Relaxed structures from a DFT study of the aqueous cleavage of the Ge-Si bond of GeH-Si at a corner of a ten-atom cage cut from silicon and capped with H, as on a (111) face, with Si elsewhere (a cluster model of SiGe) by OH⁻; 3 further explicit waters

They can include metastable forms and fragments. Learned potentials proposed many of the starting structures.

The reactants' complex (1 Ge, 23 H, 4 O and 9 Si atoms, charge -1, singlet), relaxed in B3LYP-D4 in a continuum of water:
37
pbc="F F F"
Si 3.639 0.435 1.517
Si 2.005 0.012 3.149
Si 1.336 -2.231 2.981
Si 0.444 -2.653 0.851
Si 2.064 -2.186 -0.783
Si 2.77 0.048 -0.63
Si 0.96 1.494 -0.993
Ge -0.753 1.009 0.609
Si 0.155 1.41 2.791
Si -1.429 -1.285 0.504
O -2.165 3.296 -2.377
O -1.075 -0.957 -3.59
O -2.867 0.864 -3.058
O -4.427 0.617 -0.966
H 4.815 -0.45 1.752
H 4.105 1.846 1.623
H 2.579 0.262 4.505
H 0.314 -2.535 4.022
H 2.508 -3.12 3.221
H 0.046 -4.089 0.757
H 1.505 -2.451 -2.138
H 3.235 -3.088 -0.592
H 3.835 0.301 -1.645
H 1.404 2.903 -0.807
H 0.459 1.349 -2.382
H -1.97 1.943 0.4
H -0.882 1.149 3.827
H 0.569 2.836 2.911
H -2.04 -1.601 -0.814
H -2.451 -1.544 1.555
H -2.094 3.255 -1.412
H -1.783 -0.258 -3.371
H -1.163 -1.627 -2.898
H -2.431 2.354 -2.65
H -3.451 0.928 -3.828
H -3.822 0.7 -1.779
H -3.942 1.065 -0.258

The products' complex (1 Ge, 23 H, 4 O and 9 Si atoms, charge -1, singlet), relaxed in B3LYP-D4 in a continuum of water:
37
pbc="F F F"
Si -1.161 0.933 -1.808
Si 0.552 2.139 -0.749
Si 2.52 1.798 -1.982
Si 3.086 -0.478 -2.112
Si 1.287 -1.7 -3
Si -0.69 -1.366 -1.781
Si -0.421 -2.219 0.398
Ge -0.433 -0.462 2.048
Si 0.903 1.461 1.479
Si 3.767 -1.328 -0.034
O -2.119 0.105 2.19
O -3.195 -0.14 4.555
O -2.647 2.595 1.617
O -3.899 -0.903 0.568
H -1.255 1.384 -3.226
H -2.476 1.214 -1.167
H 0.219 3.593 -0.789
H 2.339 2.313 -3.37
H 3.645 2.556 -1.364
H 4.252 -0.62 -3.035
H 1.632 -3.15 -3.019
H 1.083 -1.268 -4.413
H -1.793 -2.094 -2.474
H -1.543 -3.153 0.694
H 0.834 -3.019 0.445
H 0.034 -1.034 3.423
H 0.528 2.58 2.389
H 2.357 1.211 1.677
H 4.188 -2.747 -0.18
H 2.674 -1.266 0.964
H 4.921 -0.546 0.486
H -2.775 -0.045 3.635
H -4.067 0.272 4.47
H -2.42 1.628 1.824
H -2.848 2.599 0.67
H -3.19 -0.517 1.181
H -3.891 -0.326 -0.208

An intermediate (1 Ge, 23 H, 4 O and 9 Si atoms, charge -1, singlet), relaxed in B3LYP-D4 in a continuum of water:
37
pbc="F F F"
Si 0.138 3.738 0.749
Si -1.853 2.553 1.108
Si -3.08 2.411 -0.888
Si -1.912 1.309 -2.597
Si 0.032 2.582 -2.917
Si 1.354 2.732 -0.984
Si 2.142 0.637 -0.276
Ge 0.717 -0.532 1.273
Si -1.355 0.445 2.013
Si -1.433 -0.937 -2.033
O 0.304 -2.16 0.49
O 2.523 -3.631 0
O -0.428 -4.114 2.313
O 2.194 -5.215 2.219
H -0.181 5.148 0.382
H 0.95 3.774 1.999
H -2.665 3.279 2.131
H -3.449 3.807 -1.272
H -4.362 1.709 -0.579
H -2.731 1.57 -3.833
H -0.281 3.979 -3.342
H 0.881 1.997 -3.998
H 2.556 3.571 -1.276
H 2.381 -0.268 -1.433
H 3.455 0.839 0.405
H 1.542 -1.011 2.491
H -2.439 -0.535 1.731
H -1.263 0.588 3.495
H -0.95 -1.344 -3.421
H -2.867 -1.435 -2.172
H -0.249 -1.932 -0.316
H 3.271 -3.015 0.007
H 1.719 -3.059 0.119
H -0.27 -3.4 1.654
H 0.446 -4.557 2.374
H 2.747 -4.88 2.941
H 2.416 -4.645 1.441
